Relaxed point defects in Fe3Ga (P63/mmc)

Each is one defect in a periodic cell, named by the atoms that it adds and removes. Nearby atoms may have rearranged, and its site needn't be the most stable one. Unless it was free, the lattice is the bulk crystal's, which may come from another functional.

One Fe vacancy (Fe47Ga16, net moment 98.9 μB), relaxed in PBEsol:
63
Lattice="-2.5467 4.411 8.2197 2.5467 -4.411 8.2197 10.1867 0 0" pbc="T T T"
Ga 2.547 1.496 3.036
Fe 1.227 -0.704 3.082
Fe 3.87 -0.706 3.086
Fe 6.311 -0.707 3.09
Fe 8.967 -0.706 3.085
Fe 0.017 1.421 3.073
Fe 5.076 1.421 3.074
Ga 7.639 1.468 3.085
Ga 2.548 -1.471 5.144
Ga 7.637 -1.468 5.145
Fe 5.091 -1.415 5.145
Fe 10.187 -1.408 5.138
Fe 1.224 0.705 5.131
Fe 3.87 0.708 5.136
Fe 6.309 0.707 5.142
Fe 8.967 0.706 5.136
Fe 2.564 -2.99 7.201
Fe 7.623 -2.99 7.201
Ga 5.094 -2.915 7.239
Ga 10.186 -2.943 7.19
Fe 1.229 -0.712 7.2
Fe 3.88 -0.709 7.223
Fe 6.306 -0.71 7.223
Fe 8.959 -0.712 7.201
Fe 0.001 1.395 7.191
Fe 5.093 1.407 7.197
Ga 2.549 1.467 7.19
Ga 7.638 1.467 7.19
Fe -1.32 3.707 7.193
Fe 1.323 3.705 7.188
Fe 3.764 3.704 7.185
Fe 6.42 3.705 7.19
Fe 3.762 -3.739 9.247
Fe 6.421 -3.741 9.247
Fe 8.862 -3.704 9.247
Fe 11.512 -3.703 9.247
Ga 2.602 -1.481 9.247
Ga 7.585 -1.482 9.247
Fe 10.187 -1.412 9.247
Fe 1.232 0.693 9.247
Fe 3.884 0.68 9.247
Fe 6.301 0.681 9.247
Fe 8.954 0.693 9.247
Ga 0.001 2.915 9.247
Ga 5.091 2.934 9.247
Fe 2.555 2.987 9.247
Fe 7.631 2.989 9.247
Fe 1.229 -0.712 11.295
Fe 3.88 -0.709 11.271
Fe 6.306 -0.71 11.271
Fe 8.959 -0.712 11.294
Fe 0.001 1.395 11.303
Fe 5.093 1.407 11.297
Ga 2.549 1.467 11.304
Ga 7.638 1.467 11.304
Ga 7.637 -1.468 13.349
Fe 5.091 -1.415 13.349
Ga 2.548 -1.471 13.351
Fe 10.187 -1.408 13.356
Fe 1.224 0.705 13.363
Fe 3.87 0.708 13.358
Fe 6.309 0.707 13.352
Fe 8.967 0.706 13.358

One Ga vacancy (Fe48Ga15, net moment 102.7 μB), relaxed in PBEsol:
63
Lattice="-2.5467 4.411 8.2197 2.5467 -4.411 8.2197 10.1867 0 0" pbc="T T T"
Fe 0.002 1.431 3.033
Fe 1.224 -0.703 3.088
Fe 3.867 -0.708 3.084
Fe 6.317 -0.707 3.082
Fe 8.968 -0.701 3.084
Fe 5.093 1.413 3.082
Ga 2.542 1.472 3.078
Ga 7.646 1.474 3.073
Ga 7.64 -1.47 5.137
Fe 5.088 -1.409 5.142
Fe 10.192 -1.412 5.145
Fe 1.217 0.703 5.137
Fe 3.87 0.7 5.142
Fe 6.319 0.707 5.134
Fe 8.967 0.71 5.129
Ga 2.546 -1.471 5.157
Fe 2.548 -2.98 7.241
Fe 7.64 -2.998 7.193
Ga 5.089 -2.938 7.196
Ga 10.193 -2.937 7.202
Fe 1.24 -0.714 7.241
Fe 3.854 -0.716 7.243
Fe 6.311 -0.706 7.191
Fe 8.97 -0.705 7.191
Fe 0.004 1.412 7.187
Fe 5.091 1.407 7.191
Ga 2.546 1.465 7.196
Ga 7.642 1.471 7.196
Fe -1.322 3.708 7.187
Fe 1.32 3.703 7.19
Fe 3.77 3.704 7.193
Fe 6.421 3.71 7.191
Fe 3.755 -3.673 9.247
Fe 6.424 -3.711 9.247
Fe 8.853 -3.711 9.247
Fe 11.525 -3.672 9.247
Ga 7.639 -1.467 9.247
Fe 5.056 -1.418 9.247
Fe 10.222 -1.416 9.247
Fe 1.243 0.678 9.247
Fe 3.847 0.676 9.247
Fe 6.302 0.698 9.247
Fe 8.978 0.698 9.247
Ga -0.004 2.939 9.247
Ga 5.095 2.938 9.247
Fe 2.545 3.008 9.247
Fe 7.641 3.015 9.247
Fe 1.24 -0.714 11.253
Fe 3.854 -0.716 11.252
Fe 6.311 -0.706 11.303
Fe 8.97 -0.705 11.303
Fe 0.004 1.412 11.307
Fe 5.091 1.407 11.303
Ga 2.546 1.465 11.298
Ga 7.642 1.471 11.298
Ga 2.546 -1.471 13.338
Fe 10.192 -1.412 13.349
Ga 7.64 -1.47 13.357
Fe 5.088 -1.409 13.352
Fe 1.217 0.703 13.357
Fe 3.87 0.7 13.352
Fe 6.319 0.707 13.36
Fe 8.967 0.71 13.365
